Relaxed structures: Pnma BaCu2Se2(001) on I-42d CuAlS2(110)

3 cells of BaCu2Se2(001) on 3 of CuAlS2(110), with [1-10] along [001]; the film is strained by +0.7% and −2.5% in the plane and +0.8% along its normal. The learned potential PET-MAD placed the film on the substrate, for up to three pairs of terminations. DFT then relaxed up to 6 Å on each side of the interface, with the rest of the substrate held and the rest of the film rigid, and the same atoms of each slab alone.

The interface (30 Al, 30 Ba, 90 Cu, 60 S and 60 Se atoms), relaxed in r2SCAN+rVV10:
270
Lattice="-8.5 6.0726 0 -2.2575 -12.1451 0 0 0 60.48" pbc="T T F"
S -9.675 -6.817 7.557
S -3.256 -6.817 7.557
S -5.337 -0.744 7.557
S -5.456 -9.793 7.93
S -7.537 -3.721 7.93
S -1.118 -3.721 7.93
Al -3.588 -8.724 8.478
Cu -7.893 -5.898 8.467
Cu -1.473 -5.898 8.467
Al -5.669 -2.652 8.478
Cu -3.554 0.174 8.467
Al -7.75 3.421 8.478
Cu -4.143 -6.31 9.577
Cu -6.224 -0.238 9.577
Cu -8.305 5.835 9.577
S -2.221 -9.961 9.738
S -4.302 -3.889 9.738
S -6.383 2.184 9.738
S -6.422 -6.863 9.829
Al -8.628 -3.054 9.759
Al -2.209 -3.054 9.759
S -8.503 -0.79 9.829
S -2.084 -0.79 9.829
Al -4.29 3.019 9.759
Cu -3.297 -9.123 11.584
Al -7.524 -6.062 11.625
S -7.547 -3.803 11.624
S -1.127 -3.803 11.624
Cu -5.378 -3.05 11.584
Al -9.605 0.011 11.625
Al -3.186 0.011 11.625
S -3.208 2.269 11.624
Cu -7.459 3.022 11.584
S -9.659 -6.822 11.654
S -3.24 -6.822 11.654
S -5.321 -0.749 11.654
S -2.25 -9.888 13.522
S -6.471 -6.812 13.473
Al -4.338 -6.073 13.497
S -4.331 -3.815 13.522
Cu -8.588 -3.036 13.497
Cu -2.169 -3.036 13.497
S -8.552 -0.739 13.473
S -2.133 -0.739 13.473
Al -6.419 0 13.497
Al 0 0 13.497
S -6.411 2.257 13.522
Cu -4.25 3.036 13.497
S -3.29 -6.852 15.338
S -5.371 -0.779 15.338
S -7.452 5.293 15.338
S -5.431 -9.848 15.387
Al -3.298 -9.109 15.363
Cu -7.548 -6.073 15.363
Cu -1.129 -6.073 15.363
S -7.512 -3.775 15.387
S -1.092 -3.775 15.387
Al -5.379 -3.036 15.363
Cu -3.21 0 15.363
Al -7.46 3.036 15.363
S -2.221 -9.848 17.204
Cu -4.338 -6.073 17.229
S -4.302 -3.775 17.204
Al -8.588 -3.036 17.229
Al -2.169 -3.036 17.229
Cu -6.419 0 17.229
Cu 0 0 17.229
S -6.383 2.297 17.204
Al -4.25 3.036 17.229
S -6.5 -6.852 17.253
S -8.581 -0.779 17.253
S -2.161 -0.779 17.253
Cu -3.298 -9.109 19.094
S -9.681 -6.812 19.119
S -3.262 -6.812 19.119
Al -7.548 -6.073 19.094
Al -1.129 -6.073 19.094
S -7.54 -3.815 19.07
S -1.121 -3.815 19.07
Cu -5.379 -3.036 19.094
S -5.342 -0.739 19.119
Al -3.21 0 19.094
S -3.202 2.257 19.07
Cu -7.46 3.036 19.094
S -6.45 -6.806 20.933
S -2.094 -0.818 20.863
Al -6.435 0.02 20.929
Cu -4.354 3.053 20.892
S -2.304 -9.881 20.963
Al -4.312 -6.066 20.996
S -4.25 -3.809 20.953
Cu -8.636 -3.029 20.977
S -8.59 -0.713 20.984
S -6.504 2.26 21.026
Al -8.492 6.051 20.959
Cu -2.053 -3.134 21.137
Cu -3.13 0.138 22.617
S -7.388 -3.983 22.658
S -5.319 -0.745 22.706
S -7.337 5.197 22.728
S -5.589 -9.736 22.828
Al -3.472 -9.083 22.778
Al -5.358 -3.012 22.754
S -3.359 -6.82 22.931
Cu -7.368 -6.296 23.006
Al -7.499 2.94 22.966
Cu -9.619 -0.125 23.081
S -1.167 -3.815 23.194
Al -8.892 -2.684 23.566
Cu -0.479 0.103 23.795
Cu -6.672 0.175 24.237
S -2.114 -9.917 24.386
S -2.372 -0.501 24.608
S -4.556 -3.692 24.692
Cu -4.62 -6.04 24.827
Al -2.557 -2.67 24.786
Al -6.38 -9.052 24.891
S -8.439 -1.003 24.878
S -6.389 2.305 24.85
S -6.737 -6.863 25.092
Se -4.918 -9.861 26.57
Ba -8.004 5.33 26.836
Se -3.348 -6.105 26.99
Ba -8.877 1.227 27.049
Ba -1.647 -8.68 27.165
Se -2.291 -2.361 27.172
Ba -5.085 -3.684 28.29
Ba -5.967 -7.533 28.392
Ba -4.33 0.355 28.411
Se -8.145 -5.028 28.561
Se -7.291 -1.128 28.585
Se -6.566 2.98 28.6
Cu -2.904 -6.298 29.359
Cu -2.075 -2.429 29.59
Cu -3.649 -10.393 29.751
Se -0.669 -0.459 29.904
Cu -9.009 -6.987 29.962
Cu -8.285 -2.976 29.992
Cu -7.425 1.005 30.01
Se -1.34 -4.612 30.131
Se -2.234 -8.521 30.154
Se -4.081 -1.751 30.848
Se -3.427 2.344 30.844
Se -4.856 -5.754 30.857
Cu -7.289 -5.247 30.865
Cu -6.532 -1.262 30.893
Cu -5.856 2.847 30.905
Cu -3.412 -3.959 31.593
Cu -2.724 0.126 31.618
Cu -4.259 -7.987 31.655
Se -8.131 -7.191 32.29
Se -7.372 -3.161 32.308
Se -6.585 0.875 32.325
Ba -10.3 -4.659 32.428
Ba -9.565 -0.597 32.444
Ba -8.819 3.475 32.398
Ba -5.724 -5.607 33.929
Ba -4.971 -1.559 33.929
Ba -4.219 2.49 33.929
Se -3.511 -8.212 34.025
Se -2.759 -4.163 34.025
Se -2.006 -0.115 34.025
Cu -8.831 -7.035 34.651
Cu -8.078 -2.987 34.651
Cu -7.326 1.061 34.651
Cu -3.361 -10.353 35.394
Cu -2.608 -6.304 35.394
Se -9.432 -4.823 35.444
Cu -1.856 -2.256 35.394
Se -8.679 -0.775 35.444
Se -7.927 3.273 35.444
Cu -4.42 -8.015 36.332
Se -6.846 -7.471 36.281
Cu -3.667 -3.967 36.332
Se -6.094 -3.422 36.281
Cu -2.915 0.081 36.332
Se -5.341 0.626 36.281
Cu -7.445 -5.26 37.077
Cu -6.692 -1.212 37.077
Cu -5.94 2.837 37.077
Se -4.263 -10.158 37.701
Se -3.511 -6.109 37.701
Se -2.758 -2.061 37.701
Ba -9.801 -2.639 37.797
Ba -9.048 1.409 37.797
Ba -8.296 5.458 37.797
Ba -5.926 -7.697 39.348
Ba -5.174 -3.649 39.348
Ba -4.421 0.4 39.348
Se -8.14 -5.094 39.444
Se -7.388 -1.046 39.444
Se -6.635 3.002 39.444
Cu -3.571 -10.32 40.07
Cu -2.819 -6.271 40.07
Cu -2.066 -2.223 40.07
Cu -9.044 -7.001 40.813
Cu -8.292 -2.953 40.813
Cu -7.539 1.095 40.813
Se -2.22 -8.483 40.863
Se -1.467 -4.434 40.863
Se -0.715 -0.386 40.863
Se -4.805 -5.837 41.701
Se -4.052 -1.788 41.701
Se -3.3 2.26 41.701
Cu -7.233 -5.293 41.75
Cu -6.48 -1.244 41.75
Cu -5.728 2.804 41.75
Cu -4.205 -8.046 42.495
Cu -3.452 -3.998 42.495
Cu -2.7 0.05 42.495
Se -8.139 -7.199 43.12
Se -7.386 -3.151 43.12
Se -6.634 0.898 43.12
Ba -10.351 -4.593 43.215
Ba -9.599 -0.545 43.215
Ba -8.846 3.503 43.215
Ba -5.724 -5.607 44.767
Ba -4.971 -1.559 44.767
Ba -4.219 2.49 44.767
Se -3.511 -8.212 44.863
Se -2.759 -4.163 44.863
Se -2.006 -0.115 44.863
Cu -8.831 -7.035 45.489
Cu -8.078 -2.987 45.489
Cu -7.326 1.061 45.489
Cu -3.361 -10.353 46.231
Cu -2.608 -6.304 46.231
Cu -1.856 -2.256 46.231
Se -9.432 -4.823 46.282
Se -8.679 -0.775 46.282
Se -7.927 3.273 46.282
Se -6.846 -7.471 47.119
Se -6.094 -3.422 47.119
Se -5.341 0.626 47.119
Cu -4.42 -8.015 47.17
Cu -3.667 -3.967 47.17
Cu -2.915 0.081 47.17
Cu -7.445 -5.26 47.915
Cu -6.692 -1.212 47.915
Cu -5.94 2.837 47.915
Se -4.233 -10.166 48.573
Se -3.481 -6.118 48.573
Ba -9.872 -2.612 48.591
Se -2.728 -2.07 48.573
Ba -9.12 1.436 48.591
Ba -8.367 5.484 48.591
Ba -5.821 -7.741 50.135
Ba -5.069 -3.693 50.135
Ba -4.316 0.356 50.135
Se -8.178 -5.077 50.23
Se -7.426 -1.028 50.23
Se -6.673 3.02 50.23
Cu -3.419 -10.376 51.07
Cu -2.666 -6.327 51.07
Cu -1.914 -2.279 51.07
Cu -9.058 -7.017 51.363
Cu -8.306 -2.969 51.363
Cu -7.553 1.079 51.363
Se -2.109 -8.527 51.787
Se -1.357 -4.479 51.787
Se -0.604 -0.43 51.787
Cu -6.999 -5.428 52.141
Cu -6.246 -1.38 52.141
Cu -5.494 2.669 52.141
Cu -4.19 -8.059 52.767
Cu -3.438 -4.011 52.767
Cu -2.685 0.037 52.767
Se -4.95 -5.832 52.97
Se -4.198 -1.783 52.97
Se -3.445 2.265 52.97

The strained slab of Pnma BaCu2Se2(001) alone (30 Ba, 60 Cu and 60 Se atoms), relaxed in r2SCAN+rVV10:
150
Lattice="-8.5 6.0726 0 -2.2575 -12.1451 0 0 0 40.32" pbc="T T F"
Se -4.248 -10.191 7.156
Se -3.496 -6.143 7.156
Se -2.743 -2.094 7.156
Ba -10.057 -2.548 7.375
Ba -9.304 1.5 7.375
Ba -8.552 5.549 7.375
Ba -5.879 -7.736 8.645
Ba -5.127 -3.688 8.645
Ba -4.374 0.36 8.645
Se -8.142 -5.087 8.715
Se -7.39 -1.038 8.714
Se -6.638 3.01 8.715
Cu -3.672 -10.317 9.496
Cu -2.92 -6.269 9.496
Cu -2.167 -2.221 9.496
Cu -9.044 -7.019 10.159
Cu -8.291 -2.973 10.158
Cu -7.538 1.075 10.158
Se -2.245 -8.5 10.326
Se -1.493 -4.451 10.326
Se -0.741 -0.403 10.326
Se -4.895 -5.827 11.064
Cu -7.335 -5.272 11.055
Se -4.143 -1.778 11.064
Cu -6.582 -1.224 11.054
Se -3.391 2.27 11.064
Cu -5.83 2.825 11.054
Cu -4.303 -8.033 11.873
Cu -3.549 -3.984 11.872
Cu -2.799 0.065 11.874
Se -8.179 -7.201 12.482
Se -7.427 -3.153 12.482
Se -6.674 0.895 12.482
Ba -10.384 -4.606 12.61
Ba -9.632 -0.557 12.61
Ba -8.879 3.491 12.609
Ba -5.792 -5.605 14.129
Ba -5.04 -1.556 14.129
Ba -4.287 2.492 14.129
Se -3.58 -8.209 14.224
Se -2.827 -4.161 14.224
Se -2.075 -0.112 14.224
Cu -8.899 -7.033 14.851
Cu -8.146 -2.985 14.851
Cu -7.394 1.064 14.851
Cu -3.429 -10.35 15.593
Cu -2.676 -6.302 15.593
Se -9.5 -4.821 15.643
Cu -1.924 -2.253 15.593
Se -8.748 -0.772 15.643
Se -7.995 3.276 15.643
Cu -4.488 -8.013 16.532
Se -6.915 -7.468 16.48
Cu -3.736 -3.965 16.532
Se -6.162 -3.42 16.48
Cu -2.983 0.084 16.532
Se -5.41 0.628 16.48
Cu -7.513 -5.258 17.276
Cu -6.761 -1.209 17.276
Cu -6.008 2.839 17.276
Se -4.332 -10.155 17.901
Se -3.579 -6.107 17.901
Se -2.827 -2.058 17.901
Ba -9.869 -2.637 17.996
Ba -9.117 1.412 17.996
Ba -8.364 5.46 17.996
Ba -5.994 -7.695 19.547
Ba -5.242 -3.646 19.547
Ba -4.489 0.402 19.547
Se -8.209 -5.092 19.644
Se -7.456 -1.044 19.644
Se -6.704 3.005 19.644
Cu -3.64 -10.317 20.269
Cu -2.887 -6.269 20.269
Cu -2.135 -2.221 20.269
Cu -9.113 -6.999 21.012
Cu -8.36 -2.951 21.012
Cu -7.608 1.098 21.012
Se -2.288 -8.48 21.062
Se -1.536 -4.432 21.062
Se -0.783 -0.384 21.062
Se -4.873 -5.834 21.9
Cu -7.301 -5.29 21.95
Se -4.12 -1.786 21.9
Cu -6.549 -1.242 21.95
Se -3.368 2.263 21.9
Cu -5.796 2.807 21.95
Cu -4.273 -8.044 22.694
Cu -3.521 -3.996 22.694
Cu -2.768 0.053 22.694
Se -8.207 -7.196 23.319
Se -7.455 -3.148 23.319
Se -6.702 0.9 23.319
Ba -10.42 -4.591 23.414
Ba -9.667 -0.543 23.414
Ba -8.915 3.506 23.414
Ba -5.792 -5.605 24.967
Ba -5.04 -1.556 24.967
Ba -4.287 2.492 24.967
Se -3.58 -8.209 25.062
Se -2.827 -4.161 25.062
Se -2.075 -0.112 25.062
Cu -8.899 -7.033 25.689
Cu -8.146 -2.985 25.689
Cu -7.394 1.064 25.689
Cu -3.429 -10.35 26.431
Cu -2.676 -6.302 26.431
Cu -1.924 -2.253 26.431
Se -9.5 -4.821 26.481
Se -8.748 -0.772 26.481
Se -7.995 3.276 26.481
Se -6.915 -7.468 27.318
Se -6.162 -3.42 27.318
Se -5.41 0.628 27.318
Cu -4.488 -8.013 27.369
Cu -3.736 -3.965 27.369
Cu -2.983 0.084 27.369
Cu -7.513 -5.258 28.114
Cu -6.761 -1.209 28.114
Cu -6.008 2.839 28.114
Se -4.302 -10.164 28.772
Se -3.549 -6.116 28.772
Ba -9.941 -2.61 28.791
Se -2.797 -2.067 28.772
Ba -9.188 1.438 28.791
Ba -8.435 5.487 28.791
Ba -5.89 -7.739 30.334
Ba -5.137 -3.69 30.334
Ba -4.385 0.358 30.334
Se -8.246 -5.074 30.43
Se -7.494 -1.026 30.43
Se -6.742 3.022 30.43
Cu -3.487 -10.373 31.269
Cu -2.735 -6.325 31.269
Cu -1.982 -2.277 31.269
Cu -9.127 -7.015 31.562
Cu -8.374 -2.967 31.562
Cu -7.622 1.082 31.562
Se -2.178 -8.525 31.987
Se -1.425 -4.476 31.987
Se -0.673 -0.428 31.987
Cu -7.067 -5.426 32.34
Cu -6.314 -1.377 32.34
Cu -5.562 2.671 32.34
Cu -4.258 -8.057 32.966
Cu -3.506 -4.009 32.966
Cu -2.753 0.04 32.966
Se -5.019 -5.829 33.169
Se -4.266 -1.781 33.169
Se -3.514 2.267 33.169
